Crystal record: Ta4AlGa (I422)

Ta4AlGa was derived from Ta4AlSi (I422; itself a constructed crystal) by replacing Si by Ga.

Method
We optimised the atoms and lattice with plane-wave r2SCAN, keeping the symmetry. For comparison we relaxed it with PBEsol.

Computing times, on virtual CPUs of a shared AMD EPYC server
Method | k-points | One run
r2SCAN | 9×9×9 | 52 s on 1 CPU
PBEsol | 9×9×9 | 38 s on 1 CPU
One run is the wall time to compute the 6-atom cell from scratch, at fixed geometry with those k-points, plus any analysis of its bands, orbitals and charges, which differs between methods.

The plasma energy is the unscreened one, from the bands' slopes on the Fermi surface, which was sampled on a fine grid of its own, and not on the k-mesh. It is not the plasmon's energy, which is shifted by transitions between bands. Among metals that have been measured, Drude fits to optical data mostly come within 10% of such values for simple and noble metals. They are up to about 40% lower for transition metals and their compounds, and lower still for strongly correlated ones. The mean over directions is a root mean square. Spin-orbit coupling can matter with Ta: in tests on metals with 5d elements, it lowered the plasma energy by 5% typically and 17% at most. The resistivity is only the part that phonons cause in a perfect, ordered crystal, by the Boltzmann equation with harmonic phonons and no thermal expansion. In tests, half of 74 compounds measured 1.1 to 2 times r2SCAN's value, or 1.2 to 2.1 times PBEsol's, in part from their defects. A quarter measured more, carbides often several times as much, and a few about a third less than was computed. Spin-orbit coupling is left out, and can matter with Ta: in tests with Ta, W, Re, Ir and Pt, leaving it out put the resistivity 4 to 36% low. With a mean free path under about 3 nm a real metal's resistivity begins to saturate. That is left out, and may be why PBEsol puts titanium's and vanadium's about 25% high. Vanadium's is 60% high in r2SCAN, which makes its coupling too strong. The mean over directions is the inverse of the mean conductivity, and is near a polycrystal's value.

Structure
The crystal is tetragonal (I422). Its primitive cell in extended XYZ format, in Å:
6
Lattice="-3.1543 3.1543 2.5469 3.1543 -3.1543 2.5469 3.1543 3.1543 -2.5469" pbc="T T T"
Al 0 0 0
Ga 0 0 2.547
Ta 0.988 4.142 1.273
Ta 2.166 0.988 1.273
Ta -0.988 2.166 1.273
Ta 4.142 -0.988 1.273

Stability
At 0 K, PBEsol finds no imaginary vibration in a supercell of 48 atoms.

Properties
Property | r2SCAN | PBEsol
Formation energy (eV/atom) | −0.261 | −0.208
Volume per atom (Å³) | 16.89 | 16.64
Resistivity from phonons at 300 K (mean over directions), in μΩ cm | n/a | 46.2
Drude plasma energy (mean over directions), in eV | 3.89 | 3.89

It has no band gap in r2SCAN, and the states at the Fermi level are mainly Ta d.